Relaxed structures from a DFT study of randomly placed Si atoms on Zr sites in ZrSi2 (Cmcm); 2.9 per 100 lattice sites, or 9% of the Zr sites

They can include metastable forms, forms that only their symmetry keeps from distorting, and reference structures, such as a clean host or a free molecule. Many lattices were held, and may come from another functional. Learned potentials proposed many of the starting structures, and made any amorphous part.

A periodic cell (142 Si and 62 Zr atoms), relaxed in PBEsol with the lattice free:
204
Lattice="0.0049 -14.6709 -0.0006 3.671 -0.0018 -14.5827 14.6818 -0.0047 3.6452" pbc="T T T"
Zr 7.341 -13.152 -13.668
Zr 3.684 -13.141 -13.687
Si 5.512 -11.031 -13.664
Si 3.709 -8.09 -13.653
Si 3.633 -3.636 -13.664
Si 5.495 -0.771 -13.671
Si 7.333 -8.101 -13.641
Si 5.564 -5.298 -13.522
Si 9.191 -13.877 -11.85
Si 11.008 -11.003 -11.853
Si 12.833 -3.673 -11.858
Zr 3.642 -1.493 -11.859
Zr 7.36 -1.53 -11.854
Si 5.489 -13.916 -11.819
Si 12.879 -13.897 -11.848
Si 3.662 -11.03 -11.843
Si 7.358 -11.022 -11.84
Si 14.685 -10.998 -11.847
Zr 5.513 -8.941 -11.832
Zr 9.184 -8.897 -11.849
Zr 12.849 -8.883 -11.848
Si 10.992 -6.572 -11.84
Si 14.703 -6.565 -11.84
Si 3.917 -6.545 -11.824
Si 7.096 -6.525 -11.836
Si 9.203 -3.682 -11.844
Si 5.493 -3.551 -11.813
Zr 10.992 -1.536 -11.826
Si 7.351 -3.739 -10.062
Si 12.984 -0.872 -10.12
Si 16.369 -0.862 -10.118
Zr 3.643 -13.165 -10.006
Zr 7.349 -13.139 -10.042
Zr 11.024 -13.133 -10.034
Zr 14.68 -13.132 -10.014
Si 5.495 -11.05 -10.02
Si 9.188 -11.023 -10.022
Si 12.845 -11.021 -10.031
Si 16.53 -11.02 -10.031
Si 11.01 -8.154 -10.025
Si 3.668 -8.14 -10.027
Si 7.323 -8.063 -10.023
Si 14.689 -8.138 -10.022
Zr 9.14 -5.852 -10.034
Zr 12.857 -5.805 -10.025
Zr 16.548 -5.815 -10
Si 5.214 -5.32 -10.002
Si 11.015 -3.689 -10.032
Si 14.692 -3.662 -10.009
Si 3.549 -3.559 -10.021
Si 5.606 -0.842 -9.956
Si 9.126 -0.737 -9.976
Si 5.583 -3.39 -8.274
Si 7.761 -1.953 -8.252
Si 12.832 -13.974 -8.243
Si 5.53 -13.918 -8.2
Si 16.526 -13.943 -8.245
Si 9.183 -13.793 -8.19
Si 3.667 -11.032 -8.209
Si 7.355 -11.018 -8.204
Si 11.016 -11.007 -8.2
Si 14.686 -10.998 -8.213
Zr 5.511 -8.937 -8.219
Zr 9.182 -8.899 -8.2
Zr 12.85 -8.881 -8.207
Zr 16.519 -8.896 -8.212
Si 3.869 -6.587 -8.212
Si 10.998 -6.577 -8.208
Si 14.707 -6.563 -8.191
Si 7.084 -6.503 -8.223
Si 9.304 -3.798 -8.205
Si 12.85 -3.679 -8.187
Si 16.504 -3.68 -8.192
Zr 14.669 -1.553 -8.157
Zr 3.648 -1.499 -8.193
Zr 11.021 -1.55 -8.21
Si 5.449 -5.254 -6.674
Si 5.645 -0.882 -6.47
Zr 3.674 -13.157 -6.387
Zr 11.044 -13.154 -6.365
Zr 7.341 -13.141 -6.359
Zr 14.673 -13.148 -6.43
Si 1.86 -11.024 -6.362
Si 5.497 -11.032 -6.388
Si 9.187 -11.026 -6.383
Si 12.847 -11.027 -6.393
Si 16.518 -11.037 -6.399
Si 11.012 -8.151 -6.381
Si 14.692 -8.157 -6.383
Si 3.692 -8.129 -6.394
Si 7.318 -8.065 -6.405
Zr 1.857 -5.821 -6.394
Zr 9.163 -5.844 -6.383
Zr 12.844 -5.828 -6.377
Zr 16.562 -5.836 -6.372
Si 11.018 -3.695 -6.368
Si 14.681 -3.709 -6.374
Si 3.603 -3.623 -6.391
Si 1.794 -0.777 -6.377
Si 9.097 -0.782 -6.437
Si 7.393 -3.679 -6.342
Si 12.821 -0.732 -6.338
Si 16.509 -0.708 -6.346
Si 3.833 -6.499 -4.661
Si 5.5 -13.972 -4.583
Si 1.757 -13.878 -4.618
Si 9.193 -13.919 -4.563
Si 3.679 -11.013 -4.559
Si 7.34 -11.012 -4.569
Si 10.997 -11.016 -4.56
Si 14.679 -11.049 -4.577
Zr 5.508 -8.889 -4.558
Zr 9.173 -8.889 -4.568
Zr 12.851 -8.899 -4.555
Si 10.998 -6.573 -4.559
Si 14.707 -6.578 -4.566
Si 7.175 -6.471 -4.646
Si 1.841 -3.663 -4.563
Si 16.504 -3.685 -4.55
Zr 10.983 -1.562 -4.557
Zr 14.674 -1.568 -4.573
Zr 3.69 -1.543 -4.578
Si 12.996 -13.831 -4.456
Si 16.358 -13.798 -4.461
Zr 1.847 -8.866 -4.544
Zr 16.501 -8.925 -4.548
Si 5.498 -3.716 -4.549
Si 9.191 -3.696 -4.544
Si 12.844 -3.686 -4.548
Zr 7.349 -1.571 -4.527
Zr 3.666 -13.155 -2.755
Si 7.338 -8.074 -2.769
Zr 1.865 -5.807 -2.791
Si 1.84 -0.772 -2.759
Zr 7.349 -13.156 -2.745
Zr 11.007 -13.151 -2.726
Si 1.863 -11.008 -2.714
Si 5.511 -11.02 -2.749
Si 9.175 -11.017 -2.738
Si 12.799 -10.985 -2.72
Si 11.004 -8.145 -2.737
Si 14.689 -8.143 -2.733
Si 3.68 -8.03 -2.738
Zr 5.478 -5.805 -2.673
Zr 9.15 -5.837 -2.744
Zr 12.853 -5.827 -2.745
Si 3.67 -3.674 -2.735
Si 7.337 -3.703 -2.722
Si 11.003 -3.713 -2.738
Si 14.688 -3.699 -2.734
Si 5.506 -0.811 -2.72
Si 9.182 -0.795 -2.725
Si 12.849 -0.819 -2.747
Si 14.622 -12.69 -2.463
Si 12.919 -13.933 -0.961
Si 1.839 -13.885 -0.926
Si 5.507 -13.875 -0.922
Si 9.181 -13.931 -0.892
Si 3.686 -11.011 -0.908
Si 7.334 -11.006 -0.925
Si 11.002 -11.001 -0.904
Zr 1.854 -8.885 -0.91
Zr 5.508 -8.884 -0.922
Zr 9.165 -8.878 -0.916
Zr 12.846 -8.858 -0.9
Si 7.326 -6.575 -0.897
Si 11.008 -6.557 -0.912
Si 14.7 -6.564 -0.926
Si 1.832 -3.681 -0.934
Si 5.511 -3.661 -0.906
Si 9.157 -3.692 -0.922
Si 12.858 -3.701 -0.925
Zr 11.004 -1.586 -0.902
Zr 14.655 -1.574 -0.88
Zr 3.663 -1.536 -0.902
Zr 7.361 -1.543 -0.895
Si 14.693 -10.898 -0.809
Si 3.523 -6.516 -0.813
Si 11.016 -3.801 0.821
Zr 7.347 -13.134 0.907
Zr 11.032 -13.12 0.875
Zr 14.686 -13.118 0.906
Si 5.511 -11.023 0.906
Si 9.172 -11.014 0.911
Si 12.842 -11 0.93
Si 7.332 -8.15 0.915
Si 11.01 -8.138 0.915
Si 14.694 -8.072 0.948
Zr 5.487 -5.821 0.923
Zr 9.164 -5.826 0.921
Zr 12.878 -5.848 0.921
Si 7.33 -3.682 0.92
Si 14.685 -3.696 0.893
Si 3.731 -3.633 0.909
Si 5.521 -0.769 0.904
Si 9.255 -0.81 0.985
Si 12.774 -0.762 0.954
Si 11.088 -2.01 2.477
Si 12.831 -13.883 2.743
Si 14.694 -10.994 2.747
Zr 12.851 -8.877 2.746
Si 12.894 -3.726 2.723
Zr 14.681 -1.547 2.723
Si 14.851 -6.481 2.829

A periodic cell (142 Si and 62 Zr atoms), relaxed in PBEsol with the lattice free:
204
Lattice="3.6814 0.0052 -14.5903 14.7072 -0.0013 3.643 -0.0011 -14.6311 3.6529" pbc="T T T"
Si 5.515 -0.721 -13.696
Si 7.518 -6.464 -11.956
Si 3.66 -6.602 -11.877
Si 5.496 -3.654 -11.85
Zr 11.032 -1.58 -11.863
Zr 3.665 -1.515 -11.855
Zr 7.35 -1.541 -11.852
Zr 5.508 -8.867 -11.81
Si 9.166 -3.715 -11.84
Si 9.184 -11.095 -10.116
Si 11.016 -7.983 -10.056
Si 16.532 -0.718 -10.058
Zr 3.665 -13.088 -9.972
Zr 7.328 -13.127 -10.026
Si 5.51 -10.98 -9.997
Si 3.658 -8.107 -10.011
Si 7.375 -8.008 -10.025
Zr 5.52 -5.79 -10.04
Zr 9.205 -5.756 -10.014
Zr 12.85 -5.772 -9.973
Si 3.678 -3.665 -10.032
Si 7.345 -3.661 -10.018
Si 11.036 -3.659 -10
Si 14.717 -3.66 -10.011
Si 18.376 -3.657 -10.03
Si 5.518 -0.796 -10.024
Si 9.196 -0.803 -10.029
Si 12.866 -0.804 -10.022
Si 9.235 -9.174 -8.656
Si 9.186 -13.851 -8.2
Si 12.873 -13.863 -8.189
Si 5.521 -13.848 -8.178
Si 7.356 -10.954 -8.209
Si 11.041 -10.964 -8.208
Si 14.697 -10.97 -8.2
Si 18.375 -11.015 -8.179
Si 3.676 -10.947 -8.183
Zr 16.548 -8.851 -8.229
Zr 5.515 -8.835 -8.192
Zr 12.876 -8.835 -8.204
Si 11.007 -6.557 -8.161
Si 3.684 -6.505 -8.204
Si 7.38 -6.547 -8.171
Si 14.714 -6.51 -8.194
Si 16.547 -3.652 -8.206
Si 5.513 -3.649 -8.209
Si 9.198 -3.637 -8.199
Si 12.873 -3.637 -8.19
Zr 3.673 -1.529 -8.204
Zr 7.356 -1.524 -8.199
Zr 11.037 -1.517 -8.191
Zr 14.715 -1.521 -8.198
Si 7.542 -8.238 -6.48
Si 10.854 -8.215 -6.473
Zr 3.677 -13.099 -6.374
Zr 7.367 -13.081 -6.373
Zr 11.023 -13.089 -6.384
Zr 14.723 -13.103 -6.391
Si 5.524 -10.97 -6.373
Si 12.877 -10.983 -6.383
Si 16.537 -10.962 -6.363
Si 9.198 -10.906 -6.374
Si 3.698 -8.062 -6.373
Si 14.718 -8.096 -6.386
Zr 5.52 -5.769 -6.381
Zr 12.878 -5.786 -6.357
Zr 16.545 -5.782 -6.371
Si 3.675 -3.666 -6.378
Si 7.356 -3.655 -6.382
Si 11.046 -3.659 -6.372
Si 14.709 -3.663 -6.368
Si 1.842 -0.77 -6.362
Si 5.513 -0.798 -6.385
Si 9.202 -0.774 -6.377
Si 12.881 -0.766 -6.379
Si 16.54 -0.782 -6.376
Zr 9.197 -5.77 -6.35
Si 5.517 -13.843 -4.555
Si 9.201 -13.831 -4.552
Si 12.882 -13.82 -4.559
Si 3.709 -10.968 -4.567
Si 11.03 -10.975 -4.551
Si 14.706 -10.96 -4.566
Zr 1.88 -8.834 -4.565
Zr 5.523 -8.835 -4.55
Zr 12.853 -8.846 -4.603
Si 7.349 -6.624 -4.589
Si 16.542 -3.656 -4.55
Si 5.515 -3.642 -4.567
Si 9.205 -3.645 -4.569
Zr 7.358 -1.52 -4.563
Zr 11.045 -1.522 -4.558
Si 16.524 -13.843 -4.536
Si 7.362 -10.97 -4.537
Zr 9.207 -8.853 -4.488
Zr 16.537 -8.828 -4.524
Si 11.025 -6.657 -4.547
Si 14.71 -6.603 -4.509
Si 3.699 -6.49 -4.544
Si 1.84 -3.658 -4.543
Si 12.88 -3.66 -4.546
Zr 3.68 -1.538 -4.55
Zr 14.71 -1.525 -4.544
Si 1.887 -11.01 -2.801
Si 7.362 -3.651 -2.775
Zr 3.672 -13.131 -2.723
Zr 7.354 -13.119 -2.724
Zr 11.048 -13.095 -2.72
Zr 14.696 -13.057 -2.704
Si 5.534 -10.99 -2.735
Si 9.189 -10.999 -2.714
Si 16.556 -10.967 -2.725
Si 12.859 -10.893 -2.72
Si 7.347 -8.069 -2.693
Si 3.677 -8.01 -2.697
Zr 1.853 -5.773 -2.731
Zr 5.55 -5.76 -2.695
Zr 9.171 -5.776 -2.722
Zr 12.854 -5.787 -2.735
Zr 16.554 -5.784 -2.718
Si 3.661 -3.658 -2.732
Si 11.051 -3.661 -2.748
Si 14.709 -3.673 -2.717
Si 1.812 -0.777 -2.709
Si 5.507 -0.797 -2.735
Si 9.203 -0.792 -2.738
Si 12.877 -0.773 -2.717
Si 11.202 -8.168 -2.602
Si 14.547 -8.231 -2.628
Si 2.211 -9.199 -1.104
Si 5.509 -3.52 -1.017
Si 9.199 -3.526 -1.03
Si 5.508 -13.862 -0.903
Si 9.201 -13.834 -0.898
Si 12.88 -13.844 -0.886
Si 16.537 -13.839 -0.903
Si 3.759 -11.077 -0.909
Si 7.355 -10.997 -0.892
Si 11.011 -11.013 -0.879
Si 14.692 -10.882 -0.905
Zr 5.497 -8.905 -0.905
Zr 9.191 -8.902 -0.916
Si 14.675 -6.596 -0.907
Si 10.986 -6.501 -0.87
Si 1.828 -3.653 -0.897
Si 12.876 -3.662 -0.903
Zr 14.715 -1.555 -0.923
Zr 3.663 -1.521 -0.909
Zr 7.354 -1.503 -0.916
Zr 11.041 -1.529 -0.904
Si 1.77 -13.858 -0.839
Si 7.354 -6.583 -0.799
Si 3.745 -6.481 -0.808
Si 12.702 -9.162 -0.433
Si 5.569 -5.392 0.514
Si 9.143 -5.402 0.48
Zr 3.671 -13.119 0.935
Zr 7.344 -13.123 0.926
Zr 11.036 -13.14 0.949
Si 5.516 -11.002 0.939
Si 9.188 -11.006 0.927
Si 1.859 -10.94 0.922
Si 3.577 -8.117 0.887
Si 14.756 -8.146 0.928
Si 10.968 -7.99 0.919
Zr 1.807 -5.78 0.95
Si 3.661 -3.674 0.917
Si 7.357 -3.664 0.885
Si 11.035 -3.685 0.912
Si 14.708 -3.667 0.927
Si 5.506 -0.808 0.923
Si 9.196 -0.808 0.92
Si 12.893 -0.791 0.939
Zr 14.721 -13.057 0.95
Si 12.836 -11.076 1.021
Si 7.339 -8.141 0.956
Zr 12.886 -5.767 0.955
Si 7.346 -6.431 2.6
Si 10.839 -6.365 2.648
Si 9.193 -13.857 2.75
Si 1.669 -13.75 2.658
Si 7.368 -10.986 2.738
Si 14.777 -10.715 2.657
Zr 12.824 -8.833 2.707
Si 14.737 -6.604 2.745
Si 12.876 -3.653 2.739
Zr 11.019 -1.555 2.739
Si 5.499 -13.86 2.752
Si 12.942 -13.858 2.811
Si 3.659 -10.988 2.751
Si 10.996 -10.986 2.767
Zr 5.49 -8.878 2.774
Zr 9.192 -8.864 2.76
Si 9.215 -3.721 2.753
Zr 14.706 -1.532 2.761
Si 14.694 -12.598 4.205
Si 14.826 -8.219 4.473
Si 11.023 -8.001 4.527
Zr 12.85 -5.793 4.541
Zr 7.359 -13.123 4.574
Zr 11.015 -13.122 4.583
Si 9.19 -10.98 4.579
Si 12.818 -10.963 4.553
Si 13.009 -13.76 6.302

A periodic cell (142 Si and 62 Zr atoms), relaxed in PBEsol with the lattice free:
204
Lattice="3.6839 0.003 -14.5907 -14.7217 0.0047 -3.6443 -3.6846 14.615 -0.0031" pbc="T T T"
Zr -11.032 1.528 -17.324
Si -9.181 3.656 -17.316
Si -11.071 6.605 -17.312
Si -11.046 10.923 -17.343
Si -12.879 13.825 -17.32
Si -12.989 9.222 -17.006
Si -9.181 0.787 -15.503
Si -5.511 0.752 -15.484
Si -1.837 0.787 -15.501
Si -11 3.657 -15.512
Si -7.352 3.662 -15.485
Si -3.679 3.663 -15.505
Zr -9.191 5.791 -15.5
Zr -5.516 5.777 -15.484
Zr -1.841 5.772 -15.502
Si -3.68 8.09 -15.502
Si -10.995 8.199 -15.507
Si -9.159 10.85 -15.491
Si -5.51 10.957 -15.501
Zr -11.033 13.046 -15.482
Zr -14.734 13.117 -15.493
Zr -7.373 13.062 -15.489
Zr -3.679 13.086 -15.513
Zr -12.85 5.756 -15.436
Si -7.517 8.205 -15.399
Si -12.934 11.054 -15.425
Si -12.849 3.558 -13.765
Si -11.026 10.755 -13.828
Zr -11.027 1.511 -13.678
Zr -7.348 1.541 -13.692
Zr -3.663 1.535 -13.673
Zr 0.008 1.535 -13.68
Si -5.508 3.641 -13.675
Si -1.835 3.646 -13.686
Si 1.849 3.649 -13.672
Si -9.19 3.65 -13.678
Si -3.671 6.511 -13.673
Si 0.024 6.485 -13.68
Si -7.367 6.587 -13.658
Zr -12.923 8.846 -13.72
Zr -5.497 8.824 -13.673
Zr -1.845 8.835 -13.692
Si -14.759 10.977 -13.662
Si -7.28 10.998 -13.657
Si -3.68 10.96 -13.68
Si -0.047 10.99 -13.675
Si -5.52 13.834 -13.685
Si -1.841 13.829 -13.687
Si -12.871 13.857 -13.654
Si -10.941 6.758 -13.642
Si -9.232 13.811 -13.619
Si -9.062 9.308 -13.178
Si -12.591 5.507 -12.351
Si -11.136 12.691 -12.418
Si -1.821 0.801 -11.851
Si 1.841 0.792 -11.856
Si -10.999 3.614 -11.871
Si -7.364 3.644 -11.864
Si -3.652 3.663 -11.858
Si -0.004 3.673 -11.865
Si 0.018 8.017 -11.873
Si -12.935 10.977 -11.879
Si -1.854 10.968 -11.858
Zr -3.68 13.101 -11.859
Si -9.188 0.772 -11.821
Si -5.524 0.769 -11.841
Zr -9.18 5.738 -11.828
Zr -5.514 5.757 -11.833
Zr -1.843 5.781 -11.834
Si -7.48 8.1 -11.797
Si -3.666 8.051 -11.84
Si -10.811 8.222 -11.774
Si -5.501 10.965 -11.839
Zr -14.76 13.112 -11.846
Zr -7.322 13.113 -11.821
Si -9.239 11.158 -11.665
Si -11.278 6.415 -10.209
Si -5.515 3.524 -10.14
Si -14.578 6.419 -10.112
Zr -12.877 8.888 -10.054
Zr -5.499 8.864 -10.062
Si -12.74 13.702 -10.136
Si -9.34 13.743 -10.123
Zr -7.367 1.505 -10.024
Zr -3.658 1.529 -10.034
Zr -11.068 1.552 -10.031
Zr 0.009 1.555 -10.019
Si -9.209 3.64 -10.033
Si -12.871 3.722 -10.029
Si -1.836 3.661 -10.013
Si -3.733 6.518 -9.968
Si 0.051 6.493 -9.966
Si -7.348 6.552 -9.993
Zr -1.831 8.844 -10.024
Si -14.739 10.979 -10.039
Si -7.325 10.958 -10.007
Si -3.669 10.969 -10.023
Si -11.082 11.086 -10.036
Si -1.853 13.843 -10.032
Si -16.568 13.857 -10.02
Si -5.505 13.855 -10.015
Si -9.306 9.159 -9.579
Si -5.631 5.369 -8.595
Si -14.716 8.029 -8.254
Si -11.059 7.98 -8.283
Si -7.398 8.119 -8.265
Si -9.223 0.726 -8.243
Si -5.509 0.735 -8.241
Si -12.887 0.811 -8.19
Si -1.832 0.835 -8.189
Si 1.836 0.796 -8.204
Si -11.049 3.648 -8.191
Si -7.415 3.627 -8.23
Si -3.664 3.684 -8.216
Si 0.029 3.742 -8.192
Zr -12.894 5.765 -8.159
Zr -9.247 5.765 -8.218
Zr -1.842 5.791 -8.177
Si -3.701 8.086 -8.194
Si 0.02 8.056 -8.187
Si -12.906 10.969 -8.197
Si -5.513 10.985 -8.205
Si -1.853 10.979 -8.2
Zr -14.721 13.112 -8.222
Zr -11.055 13.106 -8.168
Zr -7.364 13.113 -8.214
Zr -3.676 13.105 -8.197
Si -9.221 11.076 -8.107
Si -3.825 6.435 -6.473
Si -7.238 6.463 -6.5
Zr -11.04 1.524 -6.37
Zr -7.361 1.536 -6.401
Zr -3.702 1.566 -6.39
Zr 0.01 1.566 -6.378
Si -12.885 3.642 -6.361
Si -9.213 3.658 -6.393
Si -5.541 3.725 -6.393
Si -1.841 3.669 -6.37
Si -11.035 6.522 -6.383
Zr -12.89 8.823 -6.394
Zr -9.221 8.849 -6.419
Zr -5.54 8.847 -6.391
Zr -1.843 8.848 -6.391
Si -14.728 10.963 -6.409
Si -11.067 10.952 -6.373
Si -7.354 10.967 -6.381
Si -3.683 10.958 -6.388
Si -16.563 13.818 -6.388
Si -12.903 13.841 -6.373
Si -9.193 13.859 -6.375
Si -5.53 13.852 -6.386
Si -14.728 6.594 -6.344
Si -12.879 0.778 -4.553
Si -9.196 0.79 -4.554
Si -5.524 0.815 -4.552
Si -1.846 0.813 -4.563
Si -11.04 3.667 -4.553
Si -7.371 3.658 -4.557
Si -3.672 3.675 -4.55
Zr -9.194 5.787 -4.569
Zr -1.843 5.809 -4.566
Si -7.382 8.043 -4.597
Si -3.688 8.024 -4.606
Si -11.035 8.077 -4.573
Si -16.56 10.915 -4.566
Si -12.884 10.972 -4.571
Si -9.205 10.963 -4.56
Si -5.521 10.957 -4.564
Si -1.843 10.984 -4.574
Zr -14.736 13.071 -4.552
Zr -11.04 13.096 -4.57
Zr -7.363 13.092 -4.554
Zr -3.693 13.097 -4.566
Si -14.711 3.662 -4.541
Si -0.01 3.669 -4.537
Zr -12.877 5.786 -4.531
Zr -5.528 5.775 -4.526
Si -14.879 8.195 -4.48
Zr -12.863 8.843 -2.797
Zr -1.847 8.844 -2.79
Si -11.031 10.961 -2.764
Si -3.694 10.951 -2.755
Zr -11.031 1.521 -2.728
Zr -7.365 1.523 -2.728
Zr -3.68 1.531 -2.729
Zr -0.005 1.527 -2.724
Si -5.528 3.642 -2.734
Si -9.202 3.655 -2.733
Si -1.84 3.661 -2.734
Si -7.374 6.526 -2.731
Si -11.028 6.578 -2.697
Si -3.677 6.574 -2.708
Zr -9.215 8.828 -2.73
Zr -5.513 8.815 -2.743
Si -7.363 10.945 -2.748
Si -12.885 13.807 -2.738
Si -9.214 13.829 -2.737
Si -5.522 13.832 -2.742
Si -1.838 0.783 -0.91
Si -3.677 3.658 -0.909
Zr -1.836 5.763 -0.91
Si -5.532 10.952 -0.928
Zr -3.682 13.071 -0.919
Si -3.53 8.148 -0.819
